Relaxed point defects in PrNi4Cd (F-43m)

Each is one defect in a periodic cell, named by the atoms that it adds and removes. Nearby atoms may have rearranged, and its site needn't be the most stable one. Unless it was free, the lattice is the bulk crystal's, which may come from another functional.

One interstitial H atom (Cd8HNi32Pr8, net moment 5.6 μB), relaxed in r2SCAN with the lattice free:
49
Lattice="7.1058 0 -7.1058 -7.1058 -7.1058 0 0 7.1058 -7.1058" pbc="T T T"
Cd 1.799 1.782 -12.428
Cd 5.352 5.335 -12.427
Ni 0.896 -0.871 -11.527
Ni -0.854 0.878 -11.527
Ni 4.452 2.685 -11.527
Ni 2.703 4.434 -11.527
Pr -3.526 0.001 -10.655
Pr 0.025 3.556 -10.649
Ni -0.854 -0.871 -9.778
Ni 0.897 0.88 -9.776
Ni 2.701 2.684 -9.776
Ni 4.452 4.434 -9.778
Cd 1.799 -1.771 -8.875
Cd -1.754 1.782 -8.875
Cd 5.352 1.782 -8.875
Cd 1.799 5.335 -8.875
Ni -0.866 -2.659 -7.968
Ni -2.642 -0.883 -7.968
Ni 4.452 -0.871 -7.971
Ni 2.701 0.88 -7.973
Ni 0.897 2.684 -7.973
Ni -0.854 4.434 -7.971
Ni 0.845 -4.37 -7.92
Ni -4.353 0.828 -7.92
Pr -3.532 -3.55 -7.1
Pr -7.088 0.001 -7.094
Pr 0.025 0.007 -7.1
Pr -3.526 3.563 -7.094
Ni -0.866 -4.418 -6.21
Ni 0.893 -2.659 -6.21
Ni -4.4 -0.883 -6.21
Ni 2.703 -0.871 -6.222
Ni -2.642 0.875 -6.21
Ni 4.452 0.878 -6.222
Ni -0.854 2.685 -6.222
Ni 0.896 4.434 -6.222
Cd -1.754 -1.771 -5.322
Cd 1.799 1.782 -5.321
Ni -2.642 -4.418 -4.433
Ni -4.4 -2.659 -4.433
Ni 0.893 -0.883 -4.433
Ni -0.866 0.875 -4.433
Pr -7.088 -3.543 -3.55
Pr -3.532 0.007 -3.543
Ni -4.353 -4.37 -2.723
Ni -2.642 -2.659 -2.675
Ni -0.866 -0.883 -2.675
Ni 0.845 0.828 -2.723
H -5.307 -5.324 -1.769
